Relaxed structures from a DFT study of Mo at the Σ7 (21-30)[0001] symmetric tilt grain boundary in hcp Ru

They can include metastable forms and reference structures, such as a clean host or a free molecule. Learned potentials proposed many of the starting structures, and made any amorphous part.

A bicrystal and its third vector (MoRu107), relaxed in r2SCAN:
108
Lattice="4.2623 7.1544 -0.004 -4.2623 7.1544 -0.004 0 -0.0137 24.4852" pbc="T T T"
Ru 1.066 2.713 0.561
Ru -1.065 4.309 0.598
Ru 1.066 9.867 0.561
Ru -1.065 11.466 0.59
Ru -3.197 7.284 0.978
Ru 1.066 7.284 0.982
Ru -1.065 8.837 1.769
Ru 3.197 8.837 1.773
Ru 1.066 4.814 2.067
Ru 1.066 11.968 2.067
Ru -1.065 6.3 2.34
Ru 3.197 6.3 2.336
Ru 1.066 2.234 3.13
Ru 1.066 9.388 3.13
Ru -1.065 3.783 3.304
Ru -1.065 10.937 3.295
Ru -3.196 6.845 3.835
Ru 1.066 6.845 3.831
Ru -1.065 8.36 4.282
Ru 3.198 8.36 4.286
Ru 1.066 4.289 4.776
Ru 1.066 11.444 4.776
Ru -1.065 5.836 5.035
Ru 3.198 5.836 5.032
Ru -3.196 8.876 5.732
Ru 1.067 8.876 5.736
Ru -1.065 3.256 5.992
Ru -1.065 10.41 5.986
Ru -3.197 6.343 6.519
Ru 1.066 6.343 6.515
Ru -1.065 7.869 6.919
Ru 3.197 7.868 6.923
Ru 1.065 3.787 7.443
Ru 1.066 10.942 7.443
Ru -1.065 5.321 7.674
Ru -1.065 12.472 7.666
Ru -3.198 8.397 8.396
Ru 1.067 8.397 8.4
Ru -1.065 2.772 8.682
Ru -1.065 9.928 8.669
Ru -3.2 5.838 9.109
Ru 1.071 5.837 9.105
Ru -1.065 7.349 9.541
Ru 3.197 7.353 9.556
Ru 1.072 3.259 10.157
Ru 1.06 10.414 10.157
Ru -1.066 4.83 10.269
Ru -1.066 11.988 10.277
Ru -3.186 7.862 11.162
Ru 1.056 7.862 11.167
Ru -1.065 2.167 11.428
Ru -1.065 9.322 11.43
Ru -3.191 5.494 11.64
Ru 1.06 5.495 11.636
Ru 1.067 2.833 12.838
Ru -1.065 4.433 12.802
Ru 1.066 9.987 12.838
Ru -1.066 11.591 12.807
Mo 3.198 7.056 13.122
Ru -1.066 7.007 13.243
Ru -3.182 5.445 14.022
Ru 1.052 5.445 14.018
Ru -1.065 2.321 14.311
Ru -1.064 9.477 14.303
Ru -3.199 7.987 14.568
Ru 1.068 7.986 14.572
Ru -1.065 4.899 15.391
Ru -1.065 12.058 15.372
Ru 1.07 3.347 15.548
Ru 1.062 10.501 15.549
Ru -1.065 7.439 16.071
Ru 3.198 7.436 16.092
Ru -3.199 5.931 16.533
Ru 1.07 5.931 16.529
Ru -1.065 2.843 17.023
Ru -1.065 9.999 17.02
Ru -3.196 8.453 17.276
Ru 1.067 8.453 17.28
Ru -1.065 5.417 17.988
Ru 3.197 5.415 17.982
Ru 1.067 3.879 18.235
Ru 1.066 11.033 18.235
Ru -1.065 7.946 18.757
Ru 3.197 7.949 18.764
Ru -3.196 6.425 19.177
Ru 1.066 6.425 19.173
Ru -1.065 3.348 19.693
Ru -1.065 10.501 19.685
Ru 1.066 1.817 19.915
Ru 1.066 8.971 19.915
Ru -1.065 5.893 20.65
Ru 3.197 5.893 20.648
Ru 1.066 4.363 20.921
Ru 1.066 11.517 20.921
Ru -1.065 8.455 21.345
Ru 3.198 8.453 21.348
Ru -3.195 6.935 21.809
Ru 1.065 6.935 21.805
Ru -1.065 3.88 22.406
Ru -1.065 11.034 22.399
Ru 1.065 2.308 22.514
Ru 1.067 9.463 22.514
Ru -1.065 6.42 23.44
Ru 3.197 6.421 23.433
Ru 1.066 4.96 23.678
Ru 1.066 12.115 23.678
Ru -1.065 8.789 23.873
Ru 3.197 8.788 23.877

A bicrystal and its third vector (MoRu53), relaxed in r2SCAN:
54
Lattice="4.2623 0 -0.0001 0 7.1544 -0.0022 -0.0005 -0.0076 24.5017" pbc="T T T"
Ru 1.067 2.712 0.559
Ru 3.197 4.308 0.593
Ru 1.066 0.13 0.99
Ru 3.196 1.681 1.773
Ru 1.066 4.808 2.069
Ru 3.198 6.298 2.337
Ru 1.066 2.23 3.127
Ru 3.198 3.781 3.301
Ru 1.066 6.844 3.83
Ru 3.197 1.206 4.287
Ru 1.066 4.286 4.777
Ru 3.197 5.834 5.032
Ru 1.066 1.72 5.737
Ru 3.197 3.255 5.988
Ru 1.066 6.342 6.516
Ru 3.197 0.713 6.923
Ru 1.066 3.784 7.446
Ru 3.197 5.319 7.672
Ru 1.066 1.242 8.406
Ru 3.197 2.772 8.679
Ru 1.066 5.836 9.105
Ru 3.197 0.195 9.548
Ru 1.066 3.264 10.159
Ru 3.197 4.833 10.275
Ru 1.065 0.711 11.164
Ru 3.197 2.173 11.431
Ru 1.066 5.497 11.637
Ru 1.065 2.843 12.847
Ru 3.198 4.445 12.81
Mo 3.196 7.052 13.173
Ru 1.065 5.443 14.022
Ru 3.196 2.336 14.318
Ru 1.066 0.841 14.588
Ru 3.196 4.915 15.392
Ru 1.066 3.355 15.565
Ru 3.197 0.286 16.108
Ru 1.065 5.941 16.536
Ru 3.196 2.854 17.035
Ru 1.065 1.31 17.296
Ru 3.197 5.428 17.995
Ru 1.065 3.888 18.246
Ru 3.196 0.805 18.78
Ru 1.065 6.437 19.186
Ru 3.197 3.36 19.706
Ru 1.065 1.828 19.93
Ru 3.196 5.905 20.664
Ru 1.065 4.374 20.935
Ru 3.196 1.313 21.362
Ru 1.066 6.947 21.817
Ru 3.196 3.89 22.417
Ru 1.064 2.319 22.53
Ru 3.197 6.433 23.449
Ru 1.065 4.971 23.692
Ru 3.195 1.644 23.892
